Relaxed surfaces of Ti2MoFe6 (R-3m)

Miller indices refer to the conventional cell with roughly a = 4.7 Å, c = 34.3 Å. A slab's termination, or an adsorbate's site, needn't be the most stable one. Unless it was free, the lattice is the bulk crystal's, which may come from another functional.

A (0001) slab (24 Fe, 4 Mo and 8 Ti atoms, net moment 3.8 μB), relaxed in PBEsol with the first 22 atoms held:
36
Lattice="4.6467 0 0 -2.3234 4.0242 0 0 0 37.0874" pbc="T T F"
Ti 2.323 1.341 11.634
Fe 0 1.341 13.069
Fe -1.162 3.353 13.069
Fe 1.162 3.353 13.069
Ti 2.323 1.341 14.504
Fe 0 2.683 14.99
Mo 0 0 15.48
Fe 2.323 0.036 16.879
Fe 1.192 1.994 16.879
Fe 3.454 1.994 16.879
Ti 0 0 18.3
Fe 0 2.683 18.787
Ti 2.323 1.341 19.274
Fe 0 1.306 20.695
Fe -1.192 3.371 20.695
Fe 1.192 3.371 20.695
Mo 2.323 1.341 22.095
Fe 0 2.683 22.584
Ti 0 0 23.071
Fe 2.323 0 24.506
Fe -1.162 2.012 24.506
Fe 1.162 2.012 24.506
Fe 0 0 7.411
Ti 0 2.683 8.01
Fe 1.198 0.692 9.256
Fe 3.449 0.692 9.256
Fe 2.323 2.641 9.256
Mo 0 2.683 10.719
Fe 0 0 11.136
Ti 0 0 25.955
Fe 2.323 1.341 26.446
Mo 0 2.683 26.869
Fe 1.144 0.66 28.342
Fe 3.503 0.66 28.342
Fe 2.323 2.704 28.342
Ti 0 2.683 29.468

A (0001) slab (48 Fe, 8 Mo and 16 Ti atoms), relaxed in PBEsol:
72
Lattice="4.6467 0 0 0 8.0484 0 0 0 37.5746" pbc="T T F"
Fe 0 0.002 7.402
Ti 2.323 6.639 8.044
Ti 0 2.737 8.07
Fe 1.201 0.701 9.222
Fe 3.446 0.701 9.222
Fe 2.323 2.695 9.227
Fe 0 6.642 9.234
Fe 1.149 4.704 9.263
Fe 3.498 4.704 9.263
Mo 0 2.676 10.716
Mo 2.323 6.716 10.707
Fe 0 0.005 11.114
Fe 2.323 4.01 11.138
Ti 2.323 1.337 11.602
Ti 0 5.369 11.625
Fe 0 1.336 13.064
Fe 1.165 3.355 13.078
Fe 3.482 3.355 13.078
Fe 2.323 5.363 13.075
Fe 1.158 7.379 13.065
Fe 3.489 7.379 13.065
Ti 2.323 1.337 14.491
Ti 0 5.37 14.498
Fe 0 2.684 14.99
Fe 2.323 6.707 14.989
Mo 0 0.001 15.482
Mo 2.323 4.023 15.485
Fe 2.323 0.036 16.878
Fe 1.192 1.995 16.878
Fe 3.454 1.995 16.878
Fe 0 4.06 16.879
Fe 1.131 6.019 16.879
Fe 3.516 6.019 16.879
Ti 0 0 18.3
Ti 2.323 4.024 18.301
Fe 0 2.683 18.787
Fe 2.323 6.707 18.787
Ti 2.323 1.341 19.273
Ti 0 5.365 19.274
Fe 0 1.306 20.695
Fe 1.192 3.371 20.696
Fe 3.454 3.371 20.696
Fe 2.323 5.329 20.696
Fe 1.131 7.395 20.695
Fe 3.516 7.395 20.695
Mo 2.323 1.342 22.09
Mo 0 5.365 22.092
Fe 0 2.682 22.584
Fe 2.323 6.707 22.585
Ti 2.323 4.029 23.083
Ti 0 8.044 23.076
Fe 2.323 0.003 24.499
Fe 1.165 2.01 24.497
Fe 3.482 2.01 24.497
Fe 0 4.03 24.51
Fe 1.158 6.034 24.51
Fe 3.489 6.034 24.51
Ti 0 8.045 25.949
Ti 2.323 4.028 25.972
Fe 2.323 1.356 26.437
Fe 0 5.361 26.46
Mo 0 2.69 26.858
Mo 2.323 6.698 26.866
Fe 1.149 0.662 28.311
Fe 3.498 0.662 28.311
Fe 2.323 2.671 28.347
Fe 0 6.772 28.34
Fe 1.201 4.665 28.352
Fe 3.445 4.665 28.352
Ti 0 2.63 29.504
Ti 2.323 6.777 29.53
Fe 0 5.364 30.172
